Relaxed surfaces of SbScO4 (P2/c)

Miller indices refer to the conventional cell with roughly a = 4.8 Å, b = 5.6 Å, c = 5.2 Å, beta = 91.2°. A slab's termination, or an adsorbate's site, needn't be the most stable one. Unless it was free, the lattice is the bulk crystal's, which may come from another functional.

A (11-1) slab (32 O, 8 Sb and 8 Sc atoms), relaxed in r2SCAN:
48
Lattice="6.8831 0 0 -3.1554 6.7028 0 0 0 26.3665" pbc="T T F"
O -0.571 4.908 7.546
O 2.212 4.765 7.698
O 4.486 2.68 7.881
O 0.518 2.227 8.421
Sc 2.597 2.887 8.388
O 2.708 0.643 8.51
Sb 0.893 5.907 8.475
Sb -0.964 3.472 8.817
Sc 0.704 0.184 8.946
O 5.504 0.218 9.323
O 4.534 4.878 9.621
O 0.396 4.664 9.917
O 2.697 2.914 10.48
O 5.457 2.75 10.677
O 0.828 0.757 10.893
Sc 5.647 0.769 11.376
Sb 4.102 4.119 11.391
O 3.631 0.332 11.549
O 2.675 5.385 11.747
Sb 2.236 1.61 11.931
Sc 0.656 4.928 11.954
O -1.373 4.956 12.404
O 0.839 2.928 12.644
O 3.606 2.807 12.85
O 5.86 0.969 13.517
O 1.744 0.848 13.723
O 0.8 5.523 13.962
Sb 0.347 2.166 14.435
Sc -1.228 5.551 14.413
O 3.636 5.093 14.619
O -1.048 3.444 14.817
Sc 3.819 3.007 14.991
Sb 2.209 6.36 14.976
O 1.755 3.019 15.473
O 4.009 1.026 15.689
O -0.114 0.862 15.886
O -0.968 5.815 16.45
O 1.776 5.601 16.745
O 3.962 3.558 17.043
Sc 1.879 3.592 17.42
Sb 3.547 0.304 17.55
O 2.065 1.549 17.945
O -0.126 3.133 17.857
Sb -1.465 4.572 17.891
Sc -0.014 0.889 17.979
O 4.98 1.096 18.486
O 4.099 5.714 18.669
O -0.001 5.571 18.82

A (010) slab (16 O, 4 Sb and 4 Sc atoms), relaxed in r2SCAN:
24
Lattice="4.7818 0 0 -0.2398 5.1718 0 0 0 24.9056" pbc="T T F"
O 3.485 2.867 7.453
O 0.938 4.891 7.453
Sc 2.331 1.293 7.945
Sb -0.18 3.879 8.629
O 3.675 0.309 9.069
O 0.987 2.277 9.069
O 3.609 2.913 10.21
O 0.813 4.844 10.21
Sb -0.06 1.293 10.574
Sc 2.211 3.879 11.502
O 3.493 0.479 11.813
O 1.169 2.107 11.813
O 3.373 3.065 13.093
O 1.049 4.693 13.093
Sc 2.331 1.293 13.404
Sb -0.18 3.879 14.331
O 3.729 0.327 14.695
O 0.933 2.258 14.695
O 3.555 2.895 15.836
O 0.867 4.863 15.836
Sb -0.06 1.293 16.276
Sc 2.211 3.879 16.96
O 3.604 0.281 17.453
O 1.057 2.305 17.453

A (10-1) slab (24 O, 6 Sb and 6 Sc atoms), relaxed in r2SCAN:
36
Lattice="5.6585 0 0 0 6.8831 0 0 0 24.653" pbc="T T F"
O 2.204 4 7.32
O 5.415 4.421 7.803
O 5.114 1.568 7.921
O 2.146 1.15 8.023
Sb 0.952 2.726 8.001
Sc 1.737 5.868 8.005
O 3.427 5.975 9.118
Sc 3.79 1.17 9.398
Sb 4.738 4.621 9.635
O 0.537 6.1 9.576
O 3.494 3.175 9.941
O 0.655 3.283 9.883
O 2.204 1.017 10.987
O 5.058 1.014 11.274
Sc 1.977 3.005 11.462
O 5.006 5.162 11.545
Sb 0.917 6.538 11.474
O 2.137 5.08 11.797
O 3.521 2.948 12.856
O 0.653 2.866 13.108
Sb 4.741 1.49 13.179
Sc 3.681 5.023 13.191
O 0.6 0.131 13.379
O 3.454 0.128 13.666
O 2.164 4.853 14.712
O 5.003 4.745 14.77
Sb 0.92 3.407 15.018
O 5.121 1.928 15.077
Sc 1.868 6.858 15.255
O 2.231 2.053 15.535
Sc 3.922 2.16 16.648
O 3.512 6.878 16.63
Sb 4.707 5.301 16.652
O 0.545 6.46 16.732
O 0.243 3.606 16.85
O 3.454 4.028 17.333

A (110) slab (24 O, 6 Sb and 6 Sc atoms), relaxed in r2SCAN:
36
Lattice="5.1774 0 0 0.2215 7.405 0 0 0 25.0094" pbc="T T F"
O 1.28 5.23 7.019
O 1.76 1.789 7.115
Sc 1.736 7.183 7.683
Sb 1.233 3.494 7.777
O 4.64 3.049 8.173
O 3.452 6.638 8.3
O 0.461 0.14 9.43
O 2.181 3.83 9.41
Sc 3.97 3.012 10.045
Sb 4.125 6.707 10.078
O 3.002 1.134 10.254
O 4.868 4.942 10.256
O 0.527 2.441 11.084
O 2.436 6.258 11.086
Sb 1.327 0.696 11.254
Sc 1.389 4.387 11.306
O 5.034 7.196 11.837
O 3.11 3.49 11.983
O 2.067 0.834 13.026
O 0.365 4.533 13.173
Sc 4.01 7.342 13.704
Sb 3.85 3.627 13.755
O 4.651 1.883 13.926
O 2.963 5.471 13.923
O 2.175 3.19 14.755
O 0.531 6.787 14.754
Sb 1.274 5.022 14.932
Sc 1.207 1.312 14.964
O 2.997 0.494 15.6
O 4.716 4.184 15.579
O 1.947 5.091 16.71
O 0.537 1.275 16.837
Sb 3.944 0.83 17.233
Sc 3.663 4.546 17.326
O 3.417 2.535 17.895
O 4.118 6.499 17.99
